Relaxed structures: amorphous In15Ge13Te72

A learned potential made each cell by melting and quenching, and DFT then relaxed it at 0 K.

A cell of the glass, with its volume free (Ge13In14Te70), relaxed in r2SCAN+rVV10:
97
Lattice="15.0004 0 0 0 15.0004 0 0 0 15.0004" pbc="T T T"
In 5.297 0.517 0.317
Ge 13.866 3.576 0.535
Te 5.972 12.597 0.518
Ge 14.662 7.434 0.731
Te 4.72 8.253 0.912
Ge 6.617 4.835 1.143
Ge 3.146 6.166 1.075
Te 0.997 2.426 1.257
Te 11.826 10.387 1.349
Te 12.206 7.226 1.645
Te 8.578 13.237 1.839
Te 8.264 2.97 2.011
Te 7.571 7.116 2.031
Te 4.338 4.178 2.352
Te 11.503 1.602 2.626
Te 12.193 13.907 2.591
Te 12.888 4.676 2.661
Te 1.232 6.82 2.694
Te 2.662 10.716 2.738
Te 0.22 14.312 2.732
Te 3.174 14.925 2.651
Ge 4.446 12.626 2.797
Te 6.137 1.393 2.935
In 9.531 10.72 2.995
Te 9.436 5.941 3.872
Ge 0.881 12.124 4.07
Te 7.224 9.52 4.202
Te 4.346 6.529 4.563
In 8.145 13.798 4.584
Te 11.148 7.967 4.811
Te 14.063 10.455 4.797
Te 1.211 3.067 4.912
Te 5.56 12.832 5.187
In 11.111 1.697 5.439
Te 10.352 12.037 5.394
Te 4.029 9.149 5.922
In 7.457 7.113 6.027
In 3.405 4.283 6.215
Te 13.145 14.855 6.249
Te 8.568 0.922 6.285
Te 1.962 12.99 6.295
Te 0.692 6.832 6.505
In 1.828 0.949 6.629
Te 4.605 1.699 6.658
Te 7.295 4.454 6.816
In 8.27 10.539 6.795
Te 11.079 4.072 6.923
Te 9.883 8.174 7.343
Te 0.19 10.749 7.61
Ge 10.737 13.887 7.717
Te 13.684 3.763 7.785
Ge 2.209 8.625 7.939
Te 5.967 8.879 7.94
Te 13.618 8.046 7.968
Te 5.934 13.648 8.325
Ge 13.534 1.253 8.421
Te 2.565 5.459 8.651
Te 8.47 12.486 9.023
Te 11.588 11.622 9.225
Te 0.905 0.728 9.335
Te 3.71 11.953 9.302
Te 5.466 1.401 9.438
In 7.092 5.041 9.515
Te 11.339 0.761 9.838
Te 4.545 4.152 10.383
Te 1.356 10.344 10.412
Te 11.754 5.261 10.524
Te 14.045 7.068 10.496
Te 9.154 3.433 10.632
Te 7.825 7.546 10.607
Ge 12.248 13.387 11.053
In 5.128 10.972 11.5
Te 7.495 0.155 11.569
Te 4.118 8.247 11.662
Te 7.927 11.056 11.735
Te 14.745 12.529 11.673
Te 14.365 1.985 12.008
In 10.243 6.997 12.106
Te 11.994 9.175 12.363
Te 3.899 1.027 12.972
Ge 6.385 7.538 13.042
Ge 8.413 3.701 13.113
Te 10.473 13.154 13.209
Te 5.884 4.739 13.531
Te 2.327 5.292 13.688
Te 3.624 12.119 13.662
In 1.296 1.005 13.848
Te 14.536 5.555 13.791
Te 8.066 1.187 14.032
Te 12.331 2.025 13.957
In 2.954 9.387 14.018
Ge 10.62 10.555 14.043
Te 8.167 9.727 14.321
Te 9.941 5.319 14.423
Te 0.177 9.519 14.356
Te 0.251 13.336 14.452
In 12.581 14.215 14.786

A cell of the glass, with its volume free (Ge13In16Te74), relaxed in r2SCAN+rVV10:
103
Lattice="15.2898 0 0 0 15.2898 0 0 0 15.2898" pbc="T T T"
Ge 6.8 4.941 0.027
Te 13.463 14.178 0.017
Te 3.172 4.441 0.062
Te 5.778 0.943 0.269
Te 9.371 5.734 0.319
Ge 10.725 10.866 0.464
Te 13.754 3.29 0.722
Te 1.469 14.557 0.696
Te 0.571 7.691 0.756
Te 8.426 9.578 0.822
Te 4.236 11.398 1.265
Te 12.138 7.517 1.538
In 3.433 6.846 1.638
Te 8.252 13.717 1.733
Te 6.972 2.848 2.196
Te 0.741 12.17 2.394
Te 6.156 6.361 2.687
Te 11.537 11.466 2.921
Te 2.215 4.206 3.091
In 13.673 13.818 3.167
Te 4.218 15.071 3.218
Te 11.248 0.378 3.436
Te 5.895 9.025 3.458
Ge 12.707 9.132 3.471
In 4.487 2.606 3.613
Te 9.852 4.591 3.591
Te 3.123 8.704 3.785
In 8.459 1.09 3.975
Te 12.569 4.846 4.03
Te 7.456 12.468 4.046
Te 15.14 0.968 4.105
Te 15.253 9.395 4.329
Te 8.796 8.947 4.848
In 12.594 2.21 5.191
Te 6.21 14.884 5.232
Te 11.371 8.093 5.541
Te 0.957 4.111 5.742
Te 13.713 12.281 5.666
Te 9.206 3.076 5.892
Te 3.355 12.115 5.885
Ge 10.12 13.439 6.17
Te 5.358 2.531 6.289
Te 1.204 15.187 6.317
Te 5.464 6.185 6.448
Te 14.74 8.028 6.772
In 7.973 7.317 6.96
Te 4.474 9.864 6.972
In 2.733 2.252 7.109
Te 12.575 14.392 7.098
Te 1.665 6.415 7.212
Ge 12.393 10.051 7.294
Te 8.886 0.152 7.7
Ge 4.184 13.92 7.755
Te 12.968 2.756 7.912
Te 10.146 11.382 7.963
Te 10.189 5.83 8.121
In 14.984 0.981 8.635
Te 6.317 12.335 8.666
Te 2.547 9.347 8.898
Te 14.362 11.558 8.924
Te 4.723 5.939 9.101
Te 12.078 7.955 9.277
Te 7.663 8.695 9.472
Ge 12.221 13.128 9.645
Ge 7.286 14.64 9.6
Te 5.507 1.22 9.794
Te 1.836 2.582 9.755
Te 2.497 13.179 9.807
Te 6.853 4.452 10.163
Ge 8.669 6.398 10.282
Ge 10.146 9.605 10.52
Te 9.674 3.088 10.79
Te 14.463 14.493 10.792
Te 14.18 9.599 10.85
Ge 4.86 12.148 11.042
Te 4.226 9.529 11.072
In 3.133 0.292 11.152
Te 12.974 1.493 11.543
Te 1.834 6.922 11.59
Te 11.896 4.46 11.922
Te 8.405 14.458 11.993
Te 15.117 5.093 12.19
Te 10.188 7.475 12.342
Te 12.304 11.448 12.311
Te 7.476 11.182 12.494
Ge 8.635 1.671 12.763
Te 5.797 6.63 13.249
Te 1.344 11.384 13.181
Te 6.27 2.754 13.44
In 7.864 8.562 13.467
Te 4.943 14.147 13.472
Te 1.936 1.243 13.696
In 2.037 8.62 13.798
In 14.414 1.469 13.878
Te 10.866 13.097 14.283
Te 12.677 9.381 14.64
In 11.22 3.892 14.662
Ge 3.046 12.842 14.737
Te 10.056 1.358 14.894
In 0.438 5.103 14.911
Te 4.678 8.745 14.9
In 14.646 11.498 15.25
In 6.751 12.003 15.18

A cell of the glass, with its volume free (Ge13In14Te70), relaxed in r2SCAN+rVV10:
97
Lattice="15.0329 0 0 0 15.0329 0 0 0 15.0329" pbc="T T T"
Te 9.968 2.289 0.329
Ge 3.032 14.65 0.275
Te 2.563 2.176 0.514
Te 13.364 2.346 0.638
Te 7.127 2.114 0.698
Te 10.211 9.3 0.711
Te 13.032 9.654 0.914
Te 4.032 11.117 1.014
Te 4.432 5.319 1.105
Te 8.045 13.165 1.174
In 10.514 14.638 1.355
Te 0.373 6.187 1.905
Te 11.089 6.193 2.15
Ge 13.266 7.535 2.4
Te 0.758 10.581 2.446
Te 4.247 13.706 2.395
Te 7.424 8.09 2.474
Ge 14.622 3.481 2.777
Te 14.859 14.013 2.82
In 10.113 2.643 3.262
Te 5.228 6.461 3.446
Te 7.647 3.931 3.501
Te 11.407 11.231 3.611
Te 4.042 1.456 3.682
Te 2.812 8.815 3.739
Te 6.883 10.563 3.83
Te 11.354 0.225 3.969
Te 12.267 4.442 3.99
Ge 13.862 10.611 4.306
Ge 1.794 12.922 4.361
Te 14.363 0.916 4.782
Te 2.203 4.314 4.939
Te 7.826 0.151 4.956
In 1.05 6.885 5.024
Te 13.444 8.066 5.054
Ge 6.214 2.283 5.269
Te 5.985 13.15 5.309
Te 2.136 0.424 5.691
Te 9.64 7.531 5.987
Te 3.469 10.35 5.981
In 8.429 10.088 6.185
Te 10.5 12.012 6.156
Te 14.684 12.21 6.23
Te 5.52 6.482 6.886
Te 8.928 3.71 7.009
Ge 8.08 6.171 7.455
Te 1.828 3.601 7.574
In 0.743 10.116 7.84
Te 1.491 7.39 7.887
Te 14.171 2.827 7.97
Te 12.732 5.542 8.085
In 6.59 13.401 8.078
Te 0.26 0.022 8.197
Te 5.181 3.942 8.173
Te 3.645 13.255 8.24
Te 10.506 0.478 8.369
In 4.548 8.912 8.363
Te 7 10.41 8.653
Te 13.02 9.379 8.797
Te 9.286 13.091 8.914
Ge 8.565 2.086 9.017
Te 6.175 1.114 9.259
Ge 14.439 7.029 9.789
Te 2.433 0.121 9.933
Te 2.671 10.845 9.855
Te 8.381 6.91 9.974
Te 12.819 13.154 10.202
In 10.94 5.467 10.279
In 3.878 4.922 10.54
Te 1.09 4.647 10.724
Te 4.713 7.617 10.943
Ge 12.727 10.714 10.986
Te 9.467 3.127 11.288
Te 10.205 10.226 11.528
Te 12.523 2.13 11.706
Te 2.114 8.556 11.651
In 7.277 4.939 11.832
Te 0.03 1.097 12.062
Te 8.55 14.216 12.081
In 11.436 14.615 12.201
Te 1.035 12.564 12.275
Te 12.431 6.378 12.471
Te 5.074 3.506 12.601
Te 14.714 10.204 12.751
Te 6.897 10.446 13.032
In 10.29 7.92 13.265
Te 4.782 14.185 13.282
Te 0.884 5.141 13.442
Ge 4.279 11.431 13.389
In 9.366 11.818 13.945
Ge 0.405 2.638 14.123
Te 8.175 6.226 14.161
Ge 7.227 14.901 14.34
Te 12.006 13.096 14.552
Te 3.642 7.57 14.754
In 6.31 8.389 14.832
Te 0.695 13.588 14.889

A cell of the glass, with its volume free (Ge13In16Te74), relaxed in r2SCAN+rVV10:
103
Lattice="15.3621 0 0 0 15.3621 0 0 0 15.3621" pbc="T T T"
In 8.804 5.701 0.019
Te 14.267 0.348 0.125
Te 6.486 11.989 0.268
Te 14.19 11.609 0.596
Te 3.412 15.261 0.749
Te 7.544 0.041 1.222
Te 4.058 3.087 1.173
Te 5.052 5.732 1.197
In 8.922 2.481 1.306
In 14.842 2.945 1.376
Te 12.509 4.4 1.378
Te 2.052 6.828 1.788
Te 8.863 8.737 1.778
Te 14.696 7.553 2.108
Ge 8.404 11.341 2.062
Te 11.603 8.927 2.207
Te 2.912 10.934 2.328
Te 10.744 12.553 2.296
Te 11.244 1.349 2.554
Te 0.878 14.985 2.621
Te 8.586 4.876 2.711
Ge 9.439 14.785 2.891
Ge 3.165 8.604 3.446
Te 0.249 2.088 3.921
Te 5.603 7.897 4.098
Te 7.134 11.913 4.265
Te 14.99 10.969 4.417
Te 6.165 3.055 4.477
Ge 3.608 4.05 4.604
Te 11.66 4.756 4.913
Te 3.738 12.161 4.893
In 1.179 13.295 4.943
Te 11.887 8.272 4.951
Te 12.791 14.562 4.984
Ge 11.833 1.931 5.198
Te 8.116 14.612 5.201
Te 3.968 1.501 5.302
Te 9.587 9.836 5.391
In 11.211 12.235 5.37
Te 14.344 4.742 5.68
Te 1.916 8.271 5.744
Te 8.058 6.303 6.325
Te 9.377 1.776 6.362
Ge 4.413 7.513 6.372
Te 13.475 11.031 6.783
Ge 14.131 2.361 7.069
Ge 6.659 4.016 7.217
Te 4.094 5.082 7.232
Te 1.257 14.905 7.237
In 14.062 13.816 7.4
Te 2.594 10.783 7.45
In 10.535 5.286 7.592
Te 9.533 13.203 7.603
Te 5.715 9.131 7.992
Ge 9.854 9.187 8.088
Te 11.975 7.641 8.259
Te 6.466 12.892 8.278
In 10.669 0.656 8.711
Ge 7.846 7.64 8.657
Te 4.765 1.766 8.839
Te 0.872 3.145 8.866
Te 12.293 3.142 9.012
Te 15.325 5.765 9.027
Te 3.748 12.675 9.337
Te 10.755 11.296 9.399
Te 1.433 9.406 9.833
Te 12.921 14.592 9.846
In 6.627 15.272 9.806
Te 9.321 4.31 10.047
Te 14.979 11.541 10.029
Te 6.744 5.376 10.168
Te 4.112 7.642 10.417
In 14.335 1.743 10.843
Te 9.016 0.781 11.024
Te 5.149 3.218 11.158
In 4.188 10.428 11.168
Te 7.174 10.698 11.166
Te 1.459 0.177 11.6
Ge 0.369 6.294 11.611
Ge 12.817 10.617 11.7
Te 9.324 7.238 12.017
In 0.774 12.826 12.249
Te 5.151 14.408 12.174
Te 2.769 6.361 12.539
Te 9.91 13.652 12.522
Te 14.036 8.223 12.603
Te 14.63 4.178 12.741
In 7.355 12.875 13.039
Ge 8.368 9.442 13.137
Te 12.624 1.123 13.279
Te 13.552 12.683 13.494
Te 2.994 11.584 13.564
Te 9.102 3.214 13.931
Te 10.315 10.934 13.987
Te 5.135 1.131 14.071
In 11.905 3.893 14.053
Te 6.285 6.177 14.103
Te 11.083 6.875 14.176
In 1.511 0.85 14.312
Te 6.265 9.183 14.835
Te 1.686 3.68 14.937
Te 2.541 9.102 15.133
In 15.05 9.081 15.146

A cell of the glass, with its volume free (Ge13In14Te70), relaxed in r2SCAN+rVV10:
97
Lattice="15.1066 0 0 0 15.1066 0 0 0 15.1066" pbc="T T T"
Te 3.878 2.389 0.063
Te 14.301 11.395 0.749
Te 10.037 11.724 0.813
Ge 1.7 12.469 0.785
Te 14.514 6.681 0.883
Te 12.276 0.431 1.141
In 7.868 9.794 1.08
Te 8.642 1.54 1.451
In 8.207 13.791 1.736
Te 9.646 7.646 1.858
In 7.556 5.744 2.032
Te 4.792 6.147 1.982
Te 1.007 14.723 2.116
Te 14.35 2.866 2.194
Te 5.212 14.189 2.306
Ge 4.763 1.742 2.438
Te 0.87 5.066 2.587
Te 5.837 10.591 2.85
Te 13.608 13.783 2.984
Te 11.929 3.967 3.094
Te 1.953 8.988 3.118
Ge 10.756 1.339 3.211
In 14.179 9.811 3.293
Te 11.189 11.269 3.306
Ge 7.035 2.23 3.438
Te 2.198 11.759 3.513
Te 2.677 2.168 3.986
Te 12.661 7.657 4.119
Te 8.198 4.34 4.385
Te 9.209 13.747 4.546
In 7.078 11.849 4.997
Te 9.02 9.393 5.069
Te 14.96 11.916 5.132
Ge 7.385 0.483 5.176
Te 5.411 6.969 5.375
Te 5.268 14.165 5.609
In 3.034 8.414 5.704
Te 12.351 3.928 6.007
Te 1.799 15.097 6.134
Te 4.027 3.441 6.183
Te 14.7 2.029 6.252
In 13.7 6.484 6.402
Ge 7.12 8.395 6.636
Te 1.412 6.272 6.653
Te 3.491 10.917 7.019
Te 8.663 1.522 7.147
Te 10.91 9.568 7.089
Te 12.428 13.547 7.339
Te 6.204 10.724 7.551
Ge 2.757 1.83 7.814
Te 14.911 10.12 7.829
Te 9.663 5.457 8.136
Te 10.376 11.907 8.507
Te 5.127 4.762 8.744
In 6.671 2.455 8.82
Te 1.387 13.9 8.835
Ge 14.287 12.512 8.859
Ge 0.428 1.938 8.957
Te 12.495 6.891 8.963
Te 7.85 7.403 8.961
Te 4.667 0.385 9.096
In 1.655 6.929 9.413
Te 10.635 14.929 9.763
Ge 2.922 10.741 9.921
Te 3.961 8.266 10.177
Te 14.511 8.565 10.186
Te 0.942 4.39 10.442
Te 7.95 10.487 10.78
Te 5.21 12.092 10.785
Te 12.306 3.435 10.91
In 9.649 4.412 10.863
Te 10.233 8.576 11.024
In 3.705 3.922 11.06
Te 13.544 12.303 11.337
Te 7.598 2.613 11.462
Te 3.978 1.177 11.669
Te 8.521 14.741 11.677
In 12.364 0.572 11.908
Ge 0.903 11.266 11.973
Te 8.621 6.513 12.586
Te 9.259 12.123 12.619
Te 4.132 6.039 12.86
Te 12.048 8.906 13.138
Te 14.693 1.457 13.226
Te 1.779 13.496 13.223
Ge 13.459 3.758 13.299
In 4.323 12.178 13.444
Te 0.202 5.61 13.542
Te 10.422 0.015 13.936
Te 6.492 9.016 13.926
Te 0.356 9.606 14.029
In 10.787 6.804 14.492
Te 7.597 4.379 14.622
Te 3.901 9.697 14.629
Te 6.166 14.035 14.651
Te 11.357 4.041 14.871
Ge 4.977 4.744 14.907

A cell of the glass, with its volume free (Ge13In16Te74), relaxed in r2SCAN+rVV10:
103
Lattice="15.3435 0 0 0 15.3435 0 0 0 15.3435" pbc="T T T"
Ge 1.527 9.814 0.046
Te 3.232 11.766 0.106
In 8.933 6.828 0.542
Te 0.053 13.84 0.613
Te 1.524 0.888 0.765
Te 14.855 3.907 0.776
Te 10.495 4.415 0.8
Te 14.369 10.293 0.757
Te 9.724 12.874 0.838
Te 5.764 14.431 0.818
Te 13.729 6.406 1.048
Te 6.144 6.493 0.956
In 12.444 13.975 1.104
Te 10.786 8.941 1.299
Te 6.721 10.386 1.355
Te 2.605 8.001 1.595
Ge 4.538 1.25 1.906
Te 12.35 1.323 2.12
Ge 9.157 10.748 2.272
Te 6.613 3.102 2.353
Te 9.338 2.191 2.518
Ge 0.294 7.394 2.641
Te 5.817 12.49 2.836
Te 3.084 4.424 3.275
Te 14.705 9.666 3.507
In 0.1 13.99 3.555
Te 2.297 12.354 3.709
Te 0.126 1.495 3.845
Te 8.808 6.243 3.761
Te 12.868 12.807 3.808
Te 4.346 0.448 4.454
Te 0.849 5.687 4.547
In 11.717 15.292 4.529
Te 8.876 0.069 4.782
Ge 2.483 2.247 4.805
Te 8.839 11.159 4.822
Te 11.38 6.415 4.863
Te 5.301 8.504 4.99
In 4.769 5.676 5.368
In 8.165 8.46 5.37
Ge 11.227 3.809 5.478
Te 6.914 3.875 5.665
Ge 1.794 11.767 6.135
Te 0.97 9.236 6.33
Te 14.078 6.55 6.869
Te 11.861 9.552 6.918
Te 12.563 0.701 7.139
Te 13.452 3.649 7.069
Te 10.802 12.117 7.14
Te 5.641 1.891 7.174
Te 1.946 3.279 7.211
In 9.718 1.161 7.308
Te 15.222 13.207 7.325
Ge 14.323 10.538 7.525
Te 3.95 12.245 7.474
Te 1.541 0.206 7.593
Te 3.214 5.756 7.664
Te 9.541 3.935 7.765
In 5.416 9.066 7.78
Te 9.252 7.888 7.99
Te 6.934 11.359 8.285
Te 6.754 6.575 8.651
Ge 14.374 7.011 9.413
Te 3.215 8.688 9.468
Te 12.233 12.722 9.548
Te 8.476 15.166 9.484
In 11.657 3.752 9.649
Ge 2.492 11.413 9.625
Te 5.182 2.924 9.727
Te 14.732 9.584 9.988
Te 8.852 10.265 10.056
Ge 2.026 0.048 10.168
Te 0.764 5.391 10.359
Ge 11.937 10.172 10.405
Te 4.654 14.962 10.449
Te 12.034 6.509 10.521
Te 12.675 1.287 10.679
In 7.573 2.128 10.926
In 5.273 7.394 10.949
Te 0.493 13.519 11.156
Te 4.504 12.257 11.328
In 10.454 14.321 11.458
Te 9.278 4.248 11.627
Te 1.608 2.102 11.81
Te 8.519 12.204 12.217
Te 4.483 5.314 12.622
In 0.374 6.462 12.928
Te 1.625 9.016 12.933
Te 6.358 9.097 13.009
Te 12.664 11.007 13.029
Te 8.918 8.018 13.129
In 2.449 13.128 13.135
Te 13.203 2.043 13.309
Te 12.892 6.681 13.32
Te 12.687 13.841 13.352
Te 6.779 1.073 13.495
Te 3.107 0.652 13.705
In 10.585 2.991 13.731
Te 9.42 0.412 13.976
In 10.057 10.651 14.157
Ge 4.469 7.467 14.341
Te 1.709 4.545 14.486
Te 6.382 3.852 14.979
